Relaxed crystal structures

BaGa4Se7 (Pc), relaxed in r2SCAN+rVV10:
{"group": "Pc", "cell": {"a": 7.648, "b": 6.523, "c": 14.711, "beta": 121.09}, "sites": [["Ba", "2a", 0, 0.1457, 0], ["Ga", "2a", 0.0737, 0.3431, 0.3194], ["Ga", "2a", 0.3287, 0.1359, 0.8219], ["Ga", "2a", 0.558, 0.3351, 0.3059], ["Ga", "2a", 0.5669, 0.4896, 0.0471], ["Se", "2a", 0.2387, 0.3928, 0.5048], ["Se", "2a", 0.2366, 0.481, 0.7373], ["Se", "2a", 0.4673, 0.0097, 0.2231], ["Se", "2a", 0.5622, 0.1339, 0.0082], ["Se", "2a", 0.7492, 0.4696, 0.7429], ["Se", "2a", 0.7826, 0.3514, 0.4929], ["Se", "2a", 0.9968, 0.0041, 0.7672]]}

Mg4Ga6Se13 (I-43m), relaxed in r2SCAN+rVV10:
{"group": "I-43m", "cell": {"a": 10.95}, "sites": [["Mg", "8c", 0.1396, 0.1396, 0.1396], ["Ga", "12d", 0.25, 0.5, 0], ["Se", "24g", 0.1312, 0.1312, 0.374], ["Se", "2a", 0, 0, 0]]}

NaGaSe2 (Pna21), relaxed in r2SCAN+rVV10:
{"group": "Pna2_1", "cell": {"a": 6.308, "b": 10.013, "c": 6.328}, "sites": [["Na", "4a", 0.0194, 0.6232, 0.995], ["Ga", "4a", 0.0679, 0.1255, 0.0533], ["Se", "4a", 0.015, 0.0953, 0.4269], ["Se", "4a", 0.0649, 0.6576, 0.4615]]}

LiGaSe2 (P41212), relaxed in r2SCAN+rVV10:
{"group": "P4_12_12", "cell": {"a": 6.725, "c": 8.457}, "sites": [["Li", "4a", 0.826, 0.826, 0], ["Ga", "4a", 0.1761, 0.1761, 0], ["Se", "8b", 0.3157, 0.2956, 0.7592]]}

LiGaSe2 (P212121), relaxed in r2SCAN+rVV10:
{"group": "P2_12_12_1", "cell": {"a": 6.849, "b": 6.566, "c": 8.413}, "sites": [["Li", "4a", 0.56, 0.8485, 0.1253], ["Ga", "4a", 0.9436, 0.1595, 0.1236], ["Se", "4a", 0.0953, 0.265, 0.8823], ["Se", "4a", 0.0725, 0.2898, 0.366]]}

CsGaSe2 (C2/m), relaxed in r2SCAN+rVV10:
{"group": "C2/m", "cell": {"a": 13.766, "b": 6.082, "c": 7.435, "beta": 121.11}, "sites": [["Cs", "4i", 0.179, 0, 0.645], ["Ga", "4g", 0, 0.2522, 0], ["Se", "4i", 0.5221, 0, 0.2718], ["Se", "4i", 0.157, 0, 0.1156]]}
